Relaxed structures from a DFT study of COH adsorbed on N-terminated ε-TaN(10-11)

They can include metastable forms and reference structures, such as a clean host or a free molecule. Learned potentials proposed many of the starting structures, and made any amorphous part.

A slab (CHN48OTa48), relaxed in rev-vdW-DF2 with the first 56 atoms held:
99
Lattice="10.7408 0 0 0 10.4199 0 0 0 25" pbc="T T F"
N 3.712 1.023 6
N 9.083 3.628 6
N 3.712 6.233 6
N 9.083 8.838 6
Ta 5.541 0 6.553
Ta 0.17 2.605 6.553
Ta 5.541 5.21 6.553
Ta 0.17 7.815 6.553
Ta 2.224 0 6.961
N 7.594 0.559 6.961
Ta 7.594 2.605 6.961
N 2.224 3.164 6.961
Ta 2.224 5.21 6.961
N 7.594 5.769 6.961
Ta 7.594 7.815 6.961
N 2.224 8.374 6.961
Ta 9.648 0 7.369
Ta 4.277 2.605 7.369
Ta 9.648 5.21 7.369
Ta 4.277 7.815 7.369
N 0.735 1.023 7.922
N 6.106 3.628 7.922
N 0.735 6.233 7.922
N 6.106 8.838 7.922
N 5.292 1.023 8.447
N 10.662 3.628 8.447
N 5.292 6.233 8.447
N 10.662 8.838 8.447
Ta 7.12 0 9
Ta 1.75 2.605 9
Ta 7.12 5.21 9
Ta 1.75 7.815 9
Ta 3.803 0 9.408
N 9.174 0.559 9.408
Ta 9.174 2.605 9.408
N 3.803 3.164 9.408
Ta 3.803 5.21 9.408
N 9.174 5.769 9.408
Ta 9.174 7.815 9.408
N 3.803 8.374 9.408
Ta 0.486 0 9.816
Ta 5.857 2.605 9.816
Ta 0.486 5.21 9.816
Ta 5.857 7.815 9.816
N 2.315 1.023 10.369
N 7.685 3.628 10.369
N 2.315 6.233 10.369
N 7.685 8.838 10.369
N 6.872 1.023 10.894
N 1.501 3.628 10.894
N 6.872 6.233 10.894
N 1.501 8.838 10.894
Ta 8.7 0 11.447
Ta 3.33 2.605 11.447
Ta 8.7 5.21 11.447
Ta 3.33 7.815 11.447
Ta 5.387 5.205 11.848
N 0.007 0.547 11.859
Ta 0.018 2.59 11.863
N 5.379 3.163 11.857
N 0.011 5.755 11.863
Ta 0.026 7.796 11.857
N 5.384 8.375 11.862
Ta 5.387 10.414 11.855
Ta 7.433 2.622 12.256
Ta 2.064 5.206 12.265
Ta 7.438 7.816 12.273
Ta 2.061 10.41 12.274
N 3.908 1.022 12.805
N 9.264 3.631 12.797
N 3.901 6.235 12.795
N 9.285 8.831 12.814
N 8.419 1.033 13.265
N 3.043 3.61 13.332
N 8.417 6.212 13.331
N 3.045 8.812 13.345
Ta 4.981 2.623 13.944
Ta 10.341 5.195 13.938
Ta 4.98 7.857 13.936
Ta 10.307 10.404 13.945
N 1.609 0.58 14.331
Ta 1.5 2.598 14.264
N 6.987 3.219 14.307
Ta 6.848 5.226 14.265
N 1.629 5.779 14.322
Ta 1.497 7.792 14.269
Ta 6.957 0.034 14.373
N 7.029 8.423 14.353
Ta 3.745 0.042 14.609
Ta 9.016 2.565 14.638
Ta 3.724 5.249 14.593
Ta 9.097 7.793 14.607
N 10.72 3.521 15.15
N 5.379 0.992 15.173
N 5.364 6.204 15.16
N 0.001 8.748 15.179
C 8.863 0.551 15.578
O 9.033 0.221 16.908
H 9.797 10.026 16.981

A slab (CHN48OTa48), relaxed in rev-vdW-DF2 with the first 56 atoms held:
99
Lattice="10.7408 0 0 0 10.4199 0 0 0 25" pbc="T T F"
N 3.712 1.023 6
N 9.083 3.628 6
N 3.712 6.233 6
N 9.083 8.838 6
Ta 5.541 0 6.553
Ta 0.17 2.605 6.553
Ta 5.541 5.21 6.553
Ta 0.17 7.815 6.553
Ta 2.224 0 6.961
N 7.594 0.559 6.961
Ta 7.594 2.605 6.961
N 2.224 3.164 6.961
Ta 2.224 5.21 6.961
N 7.594 5.769 6.961
Ta 7.594 7.815 6.961
N 2.224 8.374 6.961
Ta 9.648 0 7.369
Ta 4.277 2.605 7.369
Ta 9.648 5.21 7.369
Ta 4.277 7.815 7.369
N 0.735 1.023 7.922
N 6.106 3.628 7.922
N 0.735 6.233 7.922
N 6.106 8.838 7.922
N 5.292 1.023 8.447
N 10.662 3.628 8.447
N 5.292 6.233 8.447
N 10.662 8.838 8.447
Ta 7.12 0 9
Ta 1.75 2.605 9
Ta 7.12 5.21 9
Ta 1.75 7.815 9
Ta 3.803 0 9.408
N 9.174 0.559 9.408
Ta 9.174 2.605 9.408
N 3.803 3.164 9.408
Ta 3.803 5.21 9.408
N 9.174 5.769 9.408
Ta 9.174 7.815 9.408
N 3.803 8.374 9.408
Ta 0.486 0 9.816
Ta 5.857 2.605 9.816
Ta 0.486 5.21 9.816
Ta 5.857 7.815 9.816
N 2.315 1.023 10.369
N 7.685 3.628 10.369
N 2.315 6.233 10.369
N 7.685 8.838 10.369
N 6.872 1.023 10.894
N 1.501 3.628 10.894
N 6.872 6.233 10.894
N 1.501 8.838 10.894
Ta 8.7 0 11.447
Ta 3.33 2.605 11.447
Ta 8.7 5.21 11.447
Ta 3.33 7.815 11.447
Ta 5.386 5.205 11.848
N 0.007 0.546 11.865
Ta 0.019 2.589 11.862
N 5.378 3.163 11.858
N 0.01 5.754 11.862
Ta 0.025 7.795 11.854
N 5.384 8.375 11.862
Ta 5.384 10.414 11.853
Ta 7.432 2.622 12.255
Ta 2.064 5.205 12.265
Ta 7.439 7.815 12.273
Ta 2.06 10.412 12.275
N 3.908 1.023 12.805
N 9.264 3.631 12.794
N 3.901 6.235 12.796
N 9.286 8.831 12.816
N 8.421 1.032 13.263
N 3.042 3.61 13.331
N 8.418 6.213 13.331
N 3.047 8.815 13.342
Ta 4.979 2.624 13.943
Ta 10.338 5.194 13.937
Ta 4.98 7.857 13.937
Ta 10.305 10.4 13.962
N 1.609 0.582 14.33
Ta 1.499 2.6 14.267
N 6.986 3.22 14.307
Ta 6.85 5.227 14.264
N 1.627 5.772 14.322
Ta 1.503 7.786 14.259
Ta 6.951 0.033 14.359
N 7.027 8.422 14.351
Ta 3.744 0.043 14.609
Ta 9.014 2.57 14.633
Ta 3.723 5.246 14.593
Ta 9.098 7.794 14.614
N 0.012 8.738 15.149
N 5.381 0.993 15.177
N 10.717 3.519 15.153
N 5.364 6.201 15.162
C 8.817 0.558 15.583
O 9.009 0.214 16.92
H 8.264 0.555 17.448
